Relaxed surfaces of Cd2SSe (I-42d)

Miller indices refer to the conventional cell with roughly a = 6.0 Å, c = 12.0 Å. A slab's termination, or an adsorbate's site, needn't be the most stable one. Unless it was free, the lattice is the bulk crystal's, which may come from another functional.

A (110) slab (12 Cd, 6 S and 6 Se atoms), relaxed in r2SCAN:
24
Lattice="7.3504 0 0 -2.4426 6.9327 0 0 0 25.12" pbc="T T F"
Se 1.268 6.92 7.027
S 6.116 3.469 7.135
Cd -0.965 5.846 7.738
Cd 3.964 2.444 7.787
Cd -0.016 2.689 9.192
Cd 2.33 6.078 9.282
S 2.388 3.516 9.409
Se 7.266 0.056 9.466
S 3.609 0.042 11.42
Se 6.068 3.508 11.438
Cd 3.566 2.602 11.51
Cd -1.245 6.156 11.661
Cd 2.43 6.156 13.459
Cd -0.109 2.602 13.61
S 7.284 0.042 13.7
Se 2.393 3.508 13.683
Se 3.591 0.056 15.654
S 6.063 3.516 15.711
Cd -1.345 6.078 15.838
Cd 3.659 2.689 15.928
Cd 0.288 2.444 17.333
Cd 2.711 5.846 17.382
S 2.441 3.469 17.985
Se -2.407 6.92 18.093

A (102) slab (20 Cd, 10 S and 10 Se atoms), relaxed in r2SCAN:
40
Lattice="6.0062 0 0 0 16.9782 0 0 0 22.9915" pbc="T T F"
Se 3.043 2.102 7.022
Se 3.01 14.835 7.013
S 3.031 6.388 7.178
S 2.998 10.635 7.168
Cd 1.847 4.285 7.686
Cd 1.891 8.503 7.712
Cd 1.746 16.968 7.737
Cd 1.784 12.699 7.773
Cd 4.432 14.857 9.232
Cd 4.365 2.048 9.303
Cd 4.383 10.684 9.274
Se 5.894 4.228 9.392
Cd 4.316 6.367 9.35
Se 5.893 8.502 9.378
S 5.885 12.75 9.386
S 5.889 16.964 9.393
Cd 1.402 0.056 11.451
S 2.933 2.116 11.458
Cd 1.499 4.242 11.496
S 2.933 6.369 11.533
Cd 1.402 8.428 11.541
Se 2.929 10.613 11.532
Cd 1.309 12.731 11.496
Se 2.929 14.85 11.46
Cd 4.316 2.117 13.641
Se 5.894 4.256 13.6
S 5.889 8.498 13.598
S 5.885 12.713 13.606
Se 5.893 16.96 13.614
Cd 4.365 6.437 13.688
Cd 4.383 14.778 13.717
Cd 4.432 10.605 13.759
Cd 1.784 12.764 15.219
Cd 1.847 4.199 15.306
Cd 1.746 8.494 15.255
Cd 1.891 16.96 15.279
S 3.031 2.096 15.813
S 2.998 14.827 15.824
Se 3.043 6.382 15.97
Se 3.01 10.627 15.979

A (001) slab (12 Cd, 6 S and 6 Se atoms), relaxed in r2SCAN:
24
Lattice="6.0062 0 0 0 6.0062 0 0 0 32.3777" pbc="T T F"
Cd 1.523 4.562 8.438
Se 3.207 2.795 8.576
S 5.843 0.161 8.698
Cd 1.434 1.533 10.174
Cd 4.551 4.499 10.175
S 0.01 3.028 11.682
Se 2.975 5.994 11.699
Cd 4.514 1.588 13.159
Cd 1.485 4.42 13.221
Se 5.991 0.011 14.699
S 3.009 2.994 14.681
Cd 1.595 1.502 16.189
Cd 4.403 4.505 16.189
S 3.009 0.01 17.697
Se 5.991 2.992 17.679
Cd 4.514 1.415 19.219
Cd 1.485 4.59 19.156
Se 2.975 3.016 20.678
S 0.01 5.981 20.696
Cd 1.434 1.47 22.204
Cd 4.551 4.51 22.203
S 5.843 2.842 23.68
Se 3.207 0.208 23.802
Cd 1.523 4.448 23.94

A (103) slab (32 Cd, 16 S and 16 Se atoms), relaxed in r2SCAN with the first 22 atoms held:
64
Lattice="11.2328 0 0 3.2115 11.5751 0 0 0 27.6959" pbc="T T F"
Cd 3.936 3.583 11.815
Cd 5.541 9.37 11.815
Se 5.609 1.56 12.183
Se 7.215 7.348 12.183
Cd 8.039 2.534 12.6
Cd 9.645 8.322 12.6
Se 9.62 0.448 13.016
Se 11.225 6.235 13.016
Cd 0.863 1.319 13.384
Cd 2.469 7.106 13.384
S 4.003 5.122 13.848
S 5.609 10.91 13.848
Cd 4.781 0.142 14.264
Cd 6.387 5.929 14.264
S 8.014 4.01 14.68
S 9.62 9.797 14.68
Cd 10.351 4.919 15.144
Cd 11.957 10.707 15.144
Se 12.025 2.897 15.512
Se 13.63 8.684 15.512
Cd 3.222 3.871 15.929
Cd 4.827 9.658 15.929
S 2.243 2.698 7.063
S 6.386 1.208 7.923
Cd 4.44 2.705 7.919
S 8.172 6.942 7.961
Se 10.351 0.083 8.617
Se 12.044 5.769 8.614
Cd 7.102 8.918 8.6
Cd 1.274 1.525 8.927
Cd 8.539 1.873 8.911
Cd 10.37 7.625 9.031
Se 4.863 4.835 9.635
Cd 2.945 6.576 9.737
Se 6.26 10.907 9.749
Cd 5.648 0.051 10.017
Cd 7.308 5.705 10.053
S 8.877 3.77 10.531
S 10.41 9.613 10.534
Cd 12.867 10.492 10.83
Cd 11.307 4.58 10.885
S 1.617 2.614 11.329
S 3.185 8.475 11.346
Se 4.79 1.754 16.361
Se 6.379 7.548 16.376
Cd 7.245 2.65 16.779
Cd 8.818 8.56 16.788
S 10.422 6.536 17.118
S 8.856 0.634 17.21
Cd 12.81 7.271 17.64
Cd 11.226 1.621 17.685
S 4.982 11.292 17.905
S 3.149 5.319 18.037
Cd 5.621 5.68 18.052
Cd 9.644 4.798 18.723
Cd 4.314 0.595 18.8
Cd 11.093 10.523 18.798
Se 7.223 4.004 19.063
Se 8.674 9.825 19.065
Cd 3.407 10.03 19.109
Cd 2.454 3.411 19.714
Se 11.14 3.042 19.875
Se 12.719 8.748 19.903
S 4.223 2.142 20.638
